Relaxed structures: Fd-3m Si(111) on R-3m YOF(0001)

7 cells of Si(111) on 7 of YOF(0001), with [1-32] along [41-50]; the film is strained by −1.4% and −1.4% in the plane and +0.8% along its normal. The learned potential PET-MAD placed the film on the substrate, for up to three pairs of terminations. DFT then relaxed up to 6 Å on each side of the interface, with the rest of the substrate held and the rest of the film rigid, and the same atoms of each slab alone.

The interface (F42H7O42Si112Y42), relaxed in r2SCAN+rVV10:
245
Lattice="-1.893 9.8364 0 -7.5721 -6.5576 0 0 0 57.6" pbc="T T F"
F -7.569 -2.182 6.699
F -3.784 -2.182 6.699
F -5.677 1.097 6.699
F -1.891 1.097 6.699
F -7.569 4.375 6.699
F -3.784 4.375 6.699
F -1.891 7.654 6.699
Y -7.572 -4.372 7.762
Y -5.679 -1.093 7.762
Y -1.893 -1.093 7.762
Y -7.572 2.186 7.762
Y -3.786 2.185 7.762
Y -5.679 5.464 7.762
Y -1.893 5.464 7.762
O -5.678 -3.279 8.333
O -7.571 0 8.333
O -3.784 0 8.333
O -9.464 3.279 8.333
O -5.678 3.279 8.333
O -1.892 3.279 8.333
O -3.784 6.558 8.333
O -7.572 -4.371 10.018
O -5.678 -1.092 10.018
O -1.893 -1.092 10.018
O -7.572 2.186 10.018
O -3.785 2.186 10.018
O -5.678 5.465 10.018
O -1.893 5.465 10.018
Y -5.68 -3.278 10.58
Y -7.573 0 10.58
Y -3.787 0 10.58
Y -0.001 0.001 10.58
Y -5.68 3.279 10.58
Y -1.894 3.279 10.58
Y -3.787 6.558 10.58
F -7.572 -2.186 11.64
F -3.786 -2.186 11.64
F -5.679 1.093 11.64
F -1.893 1.093 11.64
F -7.572 4.372 11.64
F -3.786 4.372 11.64
F -1.893 7.65 11.64
F -5.679 -3.279 12.996
F -7.572 0 12.996
F -3.786 0 12.996
F 0 0 12.996
F -5.679 3.279 12.996
F -1.893 3.279 12.996
F -3.786 6.558 12.996
Y -7.572 -2.186 14.042
Y -3.786 -2.186 14.042
Y -5.679 1.093 14.042
Y -1.893 1.093 14.042
Y -7.572 4.372 14.042
Y -3.786 4.372 14.042
Y -1.893 7.65 14.042
O -7.572 -4.372 14.598
O -5.679 -1.093 14.598
O -1.893 -1.093 14.598
O -7.572 2.186 14.598
O -3.786 2.186 14.598
O -5.679 5.465 14.598
O -1.893 5.465 14.598
O -7.572 -2.186 16.315
O -3.786 -2.186 16.315
O -5.679 1.093 16.315
O -1.893 1.093 16.315
O -7.572 4.372 16.315
O -3.786 4.372 16.315
O -1.893 7.65 16.315
Y -7.572 -4.372 16.871
Y -5.679 -1.093 16.871
Y -1.893 -1.093 16.871
Y -7.572 2.186 16.871
Y -3.786 2.186 16.871
Y -5.679 5.465 16.871
Y -1.893 5.465 16.871
F -5.679 -3.279 17.917
F -7.572 0 17.917
F -3.786 0 17.917
F 0 0 17.917
F -5.679 3.279 17.917
F -1.893 3.279 17.917
F -3.786 6.558 17.917
F -7.564 -4.393 19.292
F -5.699 -1.111 19.272
F -1.915 -1.088 19.292
F -7.545 2.178 19.272
F -3.77 2.204 19.292
F -5.678 5.465 19.286
F -1.899 5.493 19.272
Y -7.544 -6.531 20.34
Y -5.719 -3.336 20.35
Y -7.572 0.002 20.263
Y -3.777 -0.036 20.34
Y -5.608 3.274 20.35
Y -1.93 3.291 20.34
Y -3.816 6.623 20.35
O -7.621 -2.207 20.871
O -3.888 -2.21 20.906
O -5.635 1.063 20.871
O -1.893 1.094 20.886
O -7.498 4.297 20.905
O -3.756 4.475 20.907
O -1.888 7.706 20.871
O -7.572 0.003 22.447
O -5.864 -3.404 22.633
O -5.476 3.183 22.634
O -3.802 6.784 22.635
O -3.687 -0.031 22.651
O -0.021 0.105 22.65
O -1.971 3.209 22.651
Y -7.622 -2.127 23.11
Y -5.704 1.023 23.111
Y -1.894 1.094 23.131
Y -1.818 7.666 23.112
Y -3.975 -2.252 23.218
Y -7.419 4.245 23.218
Y -3.751 4.57 23.218
F -5.679 5.467 23.843
F -5.783 -1.063 23.948
F -1.816 5.541 23.949
F -7.545 2.085 23.95
F -8.078 -3.91 24.867
F -1.25 -0.86 24.866
F -3.914 1.523 24.866
Si -4.483 -2.402 26.286
Si -7.021 3.887 26.281
Si -3.629 5.101 26.282
Si -7.567 0.01 26.515
Si -8.082 -3.759 26.642
Si -1.111 -0.936 26.641
Si -4.043 1.448 26.642
Si -6.623 -2.005 27.183
Si -6.289 1.836 27.179
Si -2.214 6.758 27.175
Si -7.208 -5.805 27.299
Si -3.316 -0.671 27.304
Si -2.708 3.228 27.301
Si -5.673 5.473 27.325
Si -7.299 -5.775 29.65
Si -6.747 -2.034 29.574
Si -6.201 1.74 29.571
Si -5.672 5.473 29.639
Si -2.17 6.882 29.568
Si -3.242 -0.606 29.653
Si -2.685 3.132 29.65
Si -5.937 -4.05 30.434
Si -5.418 -0.298 30.409
Si -1.883 1.103 30.442
Si -8.368 2.022 30.407
Si -4.859 3.447 30.434
Si -1.331 4.865 30.408
Si -4.319 7.188 30.433
Si -5.939 -4.051 32.777
Si -5.398 -0.303 32.777
Si -1.883 1.102 32.777
Si -8.373 2.039 32.777
Si -4.857 3.444 32.777
Si -1.342 4.849 32.777
Si -4.316 7.191 32.777
Si -8.102 -3.738 33.584
Si -4.586 -2.333 33.584
Si -1.071 -0.928 33.584
Si -7.561 0.009 33.584
Si -4.045 1.414 33.584
Si -7.02 3.756 33.584
Si -3.505 5.162 33.584
Si -8.102 -3.738 35.937
Si -4.587 -2.333 35.937
Si -1.071 -0.928 35.937
Si -7.562 0.009 35.937
Si -4.046 1.414 35.937
Si -7.021 3.756 35.937
Si -3.505 5.161 35.937
Si -7.291 -5.768 36.743
Si -6.75 -2.021 36.743
Si -3.234 -0.615 36.743
Si -6.209 1.727 36.743
Si -2.693 3.132 36.743
Si -5.668 5.474 36.743
Si -2.152 6.879 36.743
Si -7.291 -5.768 39.096
Si -6.75 -2.021 39.096
Si -3.235 -0.616 39.096
Si -6.209 1.726 39.096
Si -2.694 3.132 39.096
Si -5.669 5.474 39.096
Si -2.153 6.879 39.096
Si -5.939 -4.05 39.903
Si -5.398 -0.303 39.903
Si -1.882 1.102 39.903
Si -8.372 2.039 39.903
Si -4.857 3.444 39.903
Si -1.341 4.849 39.903
Si -4.316 7.191 39.903
Si -5.939 -4.051 42.256
Si -5.398 -0.303 42.256
Si -1.883 1.102 42.256
Si -8.373 2.039 42.256
Si -4.857 3.444 42.256
Si -1.342 4.849 42.256
Si -4.316 7.191 42.256
Si -8.102 -3.738 43.062
Si -4.586 -2.333 43.062
Si -1.071 -0.928 43.062
Si -7.561 0.009 43.062
Si -4.045 1.414 43.062
Si -7.02 3.756 43.062
Si -3.505 5.162 43.062
Si -8.102 -3.729 45.408
Si -4.587 -2.324 45.408
Si -1.071 -0.919 45.408
Si -7.562 0.018 45.408
Si -4.046 1.424 45.408
Si -7.021 3.766 45.408
Si -3.505 5.171 45.408
Si -7.291 -5.758 46.209
Si -6.75 -2.011 46.209
Si -3.234 -0.606 46.209
Si -6.209 1.736 46.209
Si -2.693 3.142 46.209
Si -5.668 5.484 46.209
Si -2.152 6.889 46.209
Si -7.293 -5.755 48.556
Si -6.752 -2.008 48.556
Si -3.237 -0.602 48.556
Si -6.211 1.74 48.556
Si -2.696 3.145 48.556
Si -5.67 5.487 48.556
Si -2.155 6.892 48.556
Si -5.941 -4.036 49.336
Si -5.401 -0.289 49.336
Si -1.885 1.116 49.336
Si -8.375 2.053 49.336
Si -4.86 3.458 49.336
Si -1.344 4.863 49.336
Si -4.319 7.205 49.336
H -5.941 -4.032 50.829
H -5.4 -0.285 50.829
H -1.884 1.12 50.829
H -8.374 2.057 50.829
H -4.859 3.462 50.829
H -1.343 4.867 50.829
H -4.318 7.209 50.829

The strained slab of Fd-3m Si(111) alone (H7Si112), relaxed in r2SCAN+rVV10:
119
Lattice="-1.893 9.8364 0 -7.5721 -6.5576 0 0 0 38.4" pbc="T T F"
Si -8.105 -3.709 7.113
Si -4.589 -2.304 7.109
Si -1.074 -0.901 7.11
Si -7.565 0.037 7.11
Si -4.047 1.442 7.109
Si -7.024 3.784 7.127
Si -3.507 5.189 7.109
Si -7.296 -5.74 7.755
Si -6.751 -1.992 7.753
Si -3.236 -0.588 7.753
Si -6.21 1.751 7.754
Si -2.696 3.16 7.753
Si -5.669 5.503 7.754
Si -2.155 6.906 7.753
Si -7.3 -5.763 10.127
Si -6.758 -2.016 10.125
Si -3.242 -0.611 10.125
Si -6.218 1.73 10.126
Si -2.702 3.136 10.125
Si -5.677 5.478 10.126
Si -2.161 6.883 10.125
Si -5.946 -4.045 10.919
Si -5.405 -0.299 10.919
Si -1.89 1.108 10.92
Si -8.381 2.044 10.92
Si -4.865 3.449 10.919
Si -1.349 4.854 10.919
Si -4.324 7.197 10.919
Si -5.949 -4.045 13.279
Si -5.408 -0.298 13.279
Si -1.893 1.107 13.279
Si -8.383 2.044 13.279
Si -4.867 3.449 13.279
Si -1.352 4.854 13.279
Si -4.326 7.196 13.279
Si -8.112 -3.733 14.086
Si -4.596 -2.328 14.086
Si -1.081 -0.922 14.086
Si -7.571 0.014 14.086
Si -4.056 1.42 14.086
Si -7.03 3.762 14.086
Si -3.515 5.167 14.086
Si -8.112 -3.733 16.439
Si -4.597 -2.328 16.439
Si -1.081 -0.923 16.439
Si -7.572 0.014 16.439
Si -4.056 1.419 16.439
Si -7.031 3.761 16.439
Si -3.515 5.167 16.439
Si -7.301 -5.763 17.245
Si -6.76 -2.015 17.245
Si -3.244 -0.61 17.245
Si -6.219 1.732 17.245
Si -2.703 3.137 17.245
Si -5.678 5.479 17.245
Si -2.163 6.884 17.245
Si -7.301 -5.763 19.598
Si -6.76 -2.015 19.598
Si -3.245 -0.61 19.598
Si -6.219 1.732 19.598
Si -2.704 3.137 19.598
Si -5.679 5.479 19.598
Si -2.163 6.884 19.598
Si -5.949 -4.045 20.405
Si -5.408 -0.298 20.405
Si -1.892 1.107 20.405
Si -8.382 2.044 20.405
Si -4.867 3.449 20.405
Si -1.351 4.855 20.405
Si -4.326 7.197 20.405
Si -5.949 -4.045 22.758
Si -5.408 -0.298 22.758
Si -1.893 1.107 22.758
Si -8.383 2.044 22.758
Si -4.867 3.449 22.758
Si -1.352 4.854 22.758
Si -4.326 7.196 22.758
Si -8.112 -3.733 23.564
Si -4.596 -2.328 23.564
Si -1.081 -0.922 23.564
Si -7.571 0.014 23.564
Si -4.056 1.42 23.564
Si -7.03 3.762 23.564
Si -3.515 5.167 23.564
Si -8.112 -3.724 25.91
Si -4.597 -2.318 25.91
Si -1.081 -0.913 25.91
Si -7.572 0.024 25.91
Si -4.056 1.429 25.91
Si -7.031 3.771 25.91
Si -3.515 5.176 25.91
Si -7.301 -5.753 26.711
Si -6.76 -2.006 26.711
Si -3.244 -0.6 26.711
Si -6.219 1.742 26.711
Si -2.703 3.147 26.711
Si -5.678 5.489 26.711
Si -2.162 6.894 26.711
Si -7.303 -5.749 29.057
Si -6.762 -2.002 29.057
Si -3.247 -0.597 29.057
Si -6.221 1.745 29.057
Si -2.706 3.15 29.057
Si -5.681 5.492 29.057
Si -2.165 6.897 29.057
Si -5.951 -4.031 29.837
Si -5.41 -0.284 29.837
Si -1.895 1.121 29.837
Si -8.385 2.058 29.837
Si -4.87 3.463 29.837
Si -1.354 4.869 29.837
Si -4.329 7.21 29.837
H -5.951 -4.027 31.331
H -5.41 -0.28 31.331
H -1.894 1.125 31.331
H -8.384 2.062 31.331
H -4.869 3.467 31.331
H -1.353 4.872 31.331
H -4.328 7.214 31.331
